Relaxed structures: La3Cu2Ge4

A uniaxial stress strained La3Cu2Ge4 along [100]. Positive strain is tensile. Indices refer to the conventional cell of the ordered crystal (C2/m). The atoms and the rest of the lattice relaxed, so that the only stress is the imposed one.

La3Cu2Ge4 (C2/m), relaxed in PBEsol (Quantum ESPRESSO):
{"group": "C2/m", "cell": {"a": 11.19, "b": 4.216, "c": 8.388, "beta": 99.9}, "sites": [["Cu", "4i", 0.1101, 0.5, 0.2834], ["Ge", "4i", 0.0618, 0, 0.3862], ["Ge", "4i", 0.2152, 0.5, 0.0625], ["La", "2a", 0, 0, 0], ["La", "4i", 0.1615, 0.5, 0.667]]}

La3Cu2Ge4 (C2/m), -1.2% uniaxial strain along [100], relaxed in r2SCAN (VASP):
{"group": "C2/m", "cell": {"a": 11.225, "b": 4.261, "c": 8.49, "beta": 99.22}, "sites": [["Cu", "4i", 0.1099, 0.5, 0.2832], ["Ge", "4i", 0.0625, 0, 0.3865], ["Ge", "4i", 0.2147, 0.5, 0.0618], ["La", "2a", 0, 0, 0], ["La", "4i", 0.1611, 0.5, 0.6671]]}

La3Cu2Ge4 (C2/m), -1.2% uniaxial strain along [100], relaxed in PBEsol (Quantum ESPRESSO):
{"group": "C2/m", "cell": {"a": 11.056, "b": 4.231, "c": 8.402, "beta": 99.95}, "sites": [["Cu", "4i", 0.1108, 0.5, 0.2843], ["Ge", "4i", 0.0623, 0, 0.3866], ["Ge", "4i", 0.2151, 0.5, 0.0619], ["La", "2a", 0, 0, 0], ["La", "4i", 0.1614, 0.5, 0.6675]]}

La3Cu2Ge4 (C2/m), +1.2% uniaxial strain along [100], relaxed in r2SCAN (VASP):
{"group": "C2/m", "cell": {"a": 11.498, "b": 4.234, "c": 8.458, "beta": 99.27}, "sites": [["Cu", "4i", 0.1091, 0.5, 0.2821], ["Ge", "4i", 0.0617, 0, 0.3857], ["Ge", "4i", 0.2145, 0.5, 0.0627], ["La", "2a", 0, 0, 0], ["La", "4i", 0.1609, 0.5, 0.6666]]}

La3Cu2Ge4 (C2/m), +1.2% uniaxial strain along [100], relaxed in PBEsol (Quantum ESPRESSO):
{"group": "C2/m", "cell": {"a": 11.324, "b": 4.202, "c": 8.374, "beta": 99.88}, "sites": [["Cu", "4i", 0.1095, 0.5, 0.2827], ["Ge", "4i", 0.0613, 0, 0.3858], ["Ge", "4i", 0.2151, 0.5, 0.0629], ["La", "2a", 0, 0, 0], ["La", "4i", 0.1615, 0.5, 0.6666]]}

La3Cu2Ge4 (C2/m), +2.4% uniaxial strain along [100], relaxed in r2SCAN (VASP):
{"group": "C2/m", "cell": {"a": 11.635, "b": 4.223, "c": 8.442, "beta": 99.3}, "sites": [["Cu", "4i", 0.1083, 0.5, 0.2814], ["Ge", "4i", 0.0612, 0, 0.3855], ["Ge", "4i", 0.2143, 0.5, 0.0631], ["La", "2a", 0, 0, 0], ["La", "4i", 0.1609, 0.5, 0.6664]]}

La3Cu2Ge4 (C2/m), +2.4% uniaxial strain along [100], relaxed in PBEsol (Quantum ESPRESSO):
{"group": "C2/m", "cell": {"a": 11.459, "b": 4.189, "c": 8.361, "beta": 99.87}, "sites": [["Cu", "4i", 0.1091, 0.5, 0.282], ["Ge", "4i", 0.0608, 0, 0.3855], ["Ge", "4i", 0.2148, 0.5, 0.0631], ["La", "2a", 0, 0, 0], ["La", "4i", 0.1614, 0.5, 0.6663]]}

La3Cu2Ge4 (C2/m), +2.4% uniaxial strain along [100], other dimensions held, relaxed in r2SCAN (VASP):
{"group": "C2/m", "cell": {"a": 11.634, "b": 4.246, "c": 8.479, "beta": 99.47}, "sites": [["Cu", "4i", 0.1085, 0.5, 0.2816], ["Ge", "4i", 0.0615, 0, 0.3855], ["Ge", "4i", 0.2142, 0.5, 0.0629], ["La", "2a", 0, 0, 0], ["La", "4i", 0.1607, 0.5, 0.6664]]}

La3Cu2Ge4 (C2/m), +2.4% uniaxial strain along [100], other dimensions held, relaxed in PBEsol (Quantum ESPRESSO):
{"group": "C2/m", "cell": {"a": 11.459, "b": 4.216, "c": 8.394, "beta": 100.14}, "sites": [["Cu", "4i", 0.1091, 0.5, 0.2822], ["Ge", "4i", 0.061, 0, 0.3855], ["Ge", "4i", 0.2147, 0.5, 0.063], ["La", "2a", 0, 0, 0], ["La", "4i", 0.1613, 0.5, 0.6665]]}
